Relaxed structures: Pm-3m ErMg(111) on Fm-3m Au(111)

4 cells of ErMg(111) on 13 of Au(111), with [1-10] along [3-41]; the film is strained by −1.1% and −1.1% in the plane and +0.4% along its normal. The learned potential PET-MAD placed the film on the substrate, for up to three pairs of terminations. DFT then relaxed up to 6 Å on each side of the interface, with the rest of the substrate held and the rest of the film rigid, and the same atoms of each slab alone.

The interface (65 Au, 24 Er and 24 Mg atoms), relaxed in r2SCAN+rVV10:
113
Lattice="-2.9074 10.0714 0 -7.2684 -7.5535 0 0 0 38.4" pbc="T T F"
Au -7.267 -5.878 7.487
Au -5.813 -3.36 7.487
Au -7.267 -0.842 7.487
Au -4.359 -0.842 7.487
Au -1.452 -0.842 7.487
Au -8.721 1.676 7.487
Au -5.813 1.676 7.487
Au -2.906 1.676 7.487
Au -7.267 4.194 7.487
Au -4.359 4.194 7.487
Au -1.452 4.194 7.487
Au -5.813 6.711 7.487
Au -2.906 6.711 7.487
Au -5.814 -5.04 9.915
Au -7.268 -2.522 9.915
Au -4.361 -2.522 9.915
Au -8.722 -0.004 9.915
Au -5.814 -0.004 9.915
Au -2.907 -0.004 9.915
Au -7.268 2.514 9.915
Au -4.361 2.514 9.915
Au -1.454 2.514 9.915
Au -5.814 5.032 9.915
Au -2.907 5.032 9.915
Au -4.361 7.549 9.915
Au -2.907 10.067 9.915
Au -7.268 -4.196 12.286
Au -4.361 -4.196 12.286
Au -8.722 -1.679 12.286
Au -5.815 -1.679 12.286
Au -2.907 -1.679 12.286
Au -7.268 0.839 12.286
Au -4.361 0.839 12.286
Au -1.454 0.839 12.286
Au -8.722 3.357 12.286
Au -5.815 3.357 12.286
Au -2.907 3.357 12.286
Au -4.361 5.875 12.286
Au -2.907 8.393 12.286
Au -7.337 -0.899 14.627
Au -4.37 -0.895 14.58
Au -1.452 -0.735 14.584
Au -5.915 1.647 14.587
Au -8.752 1.86 14.596
Au -7.143 4.23 14.607
Au -7.225 -5.707 14.696
Au -2.881 1.736 14.678
Au -4.299 4.239 14.703
Au -5.797 6.744 14.729
Au -2.872 6.72 14.676
Au -5.807 -3.301 14.843
Au -1.474 4.214 14.762
Au -4.583 2.4 16.848
Au -5.885 -0.16 16.867
Au -8.562 0.506 16.926
Au -4.116 7.853 16.924
Au -5.213 -5.061 17.011
Au -3.129 -0.148 16.951
Au -0.189 0.38 17.038
Au -5.316 5.329 17.201
Au -7.893 -3.528 17.422
Au -5.282 -2.582 18.38
Au -7.077 2.547 18.495
Au -2.242 1.877 18.594
Au -2.827 6.035 18.563
Mg -7.494 -1.051 18.761
Mg -6.782 -5.539 18.995
Mg -2.762 -1.895 19
Mg -4.188 3.72 18.997
Er -4.85 0.585 19.427
Er -9.765 1.351 19.434
Er -6.758 5.247 19.714
Er -1.374 4.094 20.256
Mg -5.651 -2.45 21.018
Mg -1.925 0.946 21.051
Mg -7.114 2.369 21.143
Mg -3.743 6.186 21.051
Er -7.95 -0.597 22.18
Er -4.157 3.197 22.244
Er -6.423 -5.501 22.269
Er -2.8 -1.799 22.272
Mg -5.012 0.289 23.043
Mg -2.78 9.13 23.049
Mg -6.388 5.302 23.123
Mg -1.329 4.073 23.374
Er -5.69 -2.651 24.297
Er -2.056 1.126 24.297
Er -7.144 2.384 24.297
Er -3.51 6.161 24.297
Mg -6.417 -5.589 25.384
Mg -2.783 -1.812 25.384
Mg -7.871 -0.553 25.384
Mg -4.237 3.224 25.384
Er -4.966 0.285 26.474
Er -1.332 4.062 26.474
Er -6.42 5.321 26.474
Er -2.786 9.097 26.474
Mg -5.691 -2.651 27.605
Mg -2.057 1.125 27.605
Mg -7.145 2.384 27.605
Mg -3.511 6.161 27.605
Er -6.419 -5.592 28.743
Er -2.785 -1.815 28.743
Er -7.873 -0.556 28.743
Er -4.239 3.221 28.743
Mg -4.964 0.285 29.754
Mg -1.33 4.062 29.754
Mg -6.418 5.321 29.754
Mg -2.784 9.098 29.754
Er -5.695 -2.656 30.822
Er -2.061 1.121 30.822
Er -7.149 2.38 30.822
Er -3.515 6.157 30.822

The strained slab of Pm-3m ErMg(111) alone (24 Er and 24 Mg atoms), relaxed in r2SCAN+rVV10:
48
Lattice="-2.9074 10.0714 0 -7.2684 -7.5535 0 0 0 25.6" pbc="T T F"
Mg -6.532 -5.438 6.933
Mg -2.897 -1.661 6.933
Mg -7.985 -0.402 6.933
Mg -4.351 3.375 6.933
Er -5.078 0.439 8.081
Er -1.444 4.216 8.08
Er -6.532 5.475 8.08
Er -2.897 9.251 8.08
Mg -5.807 -2.505 8.778
Mg -2.172 1.271 8.778
Mg -7.26 2.53 8.778
Mg -3.626 6.307 8.778
Er -6.534 -5.443 10.012
Er -2.9 -1.666 10.012
Er -7.988 -0.407 10.012
Er -4.354 3.369 10.012
Mg -5.082 0.429 11.201
Mg -1.448 4.206 11.201
Mg -6.536 5.464 11.201
Mg -2.902 9.241 11.201
Er -5.809 -2.507 12.19
Er -2.175 1.27 12.19
Er -7.263 2.528 12.19
Er -3.629 6.305 12.19
Mg -6.536 -5.445 13.277
Mg -2.902 -1.668 13.277
Mg -7.99 -0.409 13.277
Mg -4.356 3.368 13.277
Er -5.085 0.429 14.367
Er -1.451 4.206 14.367
Er -6.539 5.465 14.367
Er -2.905 9.241 14.367
Mg -5.81 -2.507 15.498
Mg -2.176 1.269 15.498
Mg -7.264 2.528 15.498
Mg -3.63 6.305 15.498
Er -6.538 -5.448 16.636
Er -2.904 -1.671 16.636
Er -7.992 -0.412 16.636
Er -4.357 3.365 16.636
Mg -5.083 0.429 17.647
Mg -1.449 4.206 17.647
Mg -6.537 5.465 17.647
Mg -2.902 9.242 17.647
Er -5.814 -2.512 18.715
Er -2.18 1.265 18.715
Er -7.268 2.524 18.715
Er -3.634 6.301 18.715
